Relaxed structures: CdS0.1875Se0.8125/In0.6875Ga0.3125P0.5Sb0.5 on GaSb(110)

Each layer is strained to the substrate's lattice, and an alloy is one quasirandom cell.

Bulk In0.6875Ga0.3125P0.5Sb0.5, strained in its (110) plane (5 Ga, 11 In, 8 P and 8 Sb atoms), relaxed in r2SCAN+rVV10:
32
Lattice="8.6394 0 0 0 12.218 0 0 0 8.5557" pbc="T T T"
In 4.383 0.165 0.867
Ga 0.119 6.065 0.905
Sb 6.588 4.522 0.954
P 1.993 4.59 1.026
Sb 2.119 10.772 1.007
In 8.596 0.313 1.055
In 4.159 5.938 1.093
Sb 6.54 10.619 1.11
Sb 4.28 1.644 3.232
In 1.996 3.261 3.231
Sb 8.615 7.462 3.23
Ga 6.507 9.054 3.229
P 0.039 1.632 3.268
In 6.634 3.133 3.393
Sb 4.357 7.538 3.356
In 2.139 9.269 3.381
Sb 6.531 10.633 5.319
In 0.085 0.151 5.361
P 2.128 4.685 5.374
Ga 4.347 5.834 5.383
P 2.09 10.788 5.431
In 4.214 0.001 5.494
P 6.529 4.597 5.495
Ga 0.001 5.956 5.488
Ga 6.501 3.024 7.319
In 1.985 9.09 7.334
P 4.403 1.736 7.398
P 8.55 1.706 7.417
In 2.132 3.122 7.441
P 0.077 7.365 7.439
Sb 4.275 7.495 7.383
In 6.678 8.894 7.481

A superlattice of the two layers (32 Cd, 10 Ga, 22 In, 16 P, 6 S, 16 Sb and 26 Se atoms), relaxed in r2SCAN:
128
Lattice="8.6394 0 0 0 12.218 0 0 0 34.1519" pbc="T T T"
Cd 4.361 0.065 0.82
Cd 8.61 0.174 0.853
Se 6.54 4.398 0.937
Cd 0.068 6.055 0.93
Se 2.119 10.73 0.986
Se 6.535 10.663 1.036
S 2.09 4.416 1.066
Cd 4.251 5.803 1.152
S 0.004 1.389 3.13
Se 4.311 1.41 3.123
Cd 6.547 2.831 3.101
Cd 2.085 2.858 3.117
S 0.013 7.511 3.062
Cd 2.099 9.013 3.052
Cd 6.548 8.985 3.116
Se 4.314 7.527 3.173
Se 2.137 4.461 5.235
Se 6.504 4.475 5.181
Cd 0.009 6.044 5.161
Se 2.138 10.556 5.209
Cd 0.003 12.126 5.209
Cd 4.315 5.967 5.3
Se 6.498 10.558 5.252
Cd 4.313 12.068 5.254
Cd 6.487 2.942 7.345
Se 0.011 1.418 7.396
Se 4.303 1.429 7.392
Cd 2.145 2.993 7.448
Se 0.008 7.471 7.399
Cd 2.146 9.031 7.367
Cd 6.49 9.009 7.402
Se 4.308 7.493 7.451
Se 6.499 4.456 9.516
Se 2.134 10.568 9.52
Se 6.503 10.565 9.541
Cd 4.32 12.065 9.525
S 2.13 4.442 9.56
Cd 4.253 5.878 9.561
Cd 0.057 5.959 9.59
Cd 8.637 12.137 9.586
Cd 6.54 2.839 11.61
Cd 2.098 2.888 11.603
Cd 6.544 8.949 11.637
Cd 2.094 8.961 11.621
S 0.011 1.4 11.672
Se 4.307 1.406 11.66
S 0.007 7.478 11.663
Se 4.311 7.501 11.65
Se 6.505 4.442 13.714
Cd 0.016 5.979 13.742
Se 2.127 10.55 13.738
Se 2.135 4.41 13.776
Cd 4.306 5.901 13.751
Se 6.507 10.555 13.756
Cd 0.009 12.134 13.769
Cd 4.307 12.051 13.799
Se 4.263 1.519 15.884
Cd 6.494 2.982 15.931
Se 4.301 7.529 15.862
Cd 6.529 9.033 15.939
Cd 2.122 9.077 15.938
Se 0.029 1.457 15.961
Se 0.035 7.425 16.002
Cd 2.103 3.147 16.136
In 4.344 0.121 18.133
Sb 6.576 4.674 18.095
P 2.03 4.751 18.116
Ga 0.114 6.134 18.141
In 4.186 6.13 18.114
Sb 2.129 10.73 18.133
Sb 6.522 10.652 18.158
In 8.626 0.231 18.343
Sb 4.283 1.795 20.342
In 2.02 3.429 20.321
Ga 6.503 9.171 20.319
P 0.052 1.791 20.372
Sb 8.618 7.599 20.396
Sb 4.354 7.663 20.434
In 6.631 3.287 20.512
In 2.147 9.382 20.558
Sb 6.537 10.774 22.396
In 0.086 0.302 22.469
P 2.128 4.81 22.49
Ga 4.35 5.948 22.463
In 4.22 0.141 22.599
P 6.53 4.717 22.631
Ga 8.638 6.08 22.616
P 2.092 10.937 22.57
P 8.55 1.84 24.529
P 4.404 1.864 24.509
Ga 6.5 3.151 24.455
P 0.075 7.507 24.546
Sb 4.281 7.635 24.453
In 1.989 9.228 24.465
In 2.135 3.25 24.554
In 6.68 9.043 24.568
In 4.382 0.291 26.524
Sb 6.588 4.666 26.632
Ga 0.12 6.202 26.554
In 8.593 0.443 26.709
P 1.996 4.736 26.678
In 4.161 6.087 26.732
Sb 2.118 10.902 26.699
Sb 6.538 10.749 26.769
P 0.038 1.782 28.901
Sb 4.277 1.8 28.867
In 1.996 3.416 28.887
Sb 8.619 7.593 28.866
Ga 6.505 9.173 28.885
Sb 4.352 7.665 29.015
In 6.631 3.282 29.073
In 2.14 9.4 29.071
In 0.08 0.29 30.975
P 2.129 4.839 31.04
Sb 6.519 10.783 30.955
In 4.22 0.159 31.118
Ga 4.349 5.998 31.072
Ga 8.634 6.126 31.132
P 2.102 10.934 31.115
P 6.526 4.74 31.186
P 8.555 1.803 33.035
In 2.163 3.14 32.989
Ga 6.497 3.099 32.953
P 0.052 7.564 33.03
In 2.033 9.189 32.971
P 4.418 1.797 33.081
In 6.614 9.021 33.092
Sb 4.272 7.537 33.171
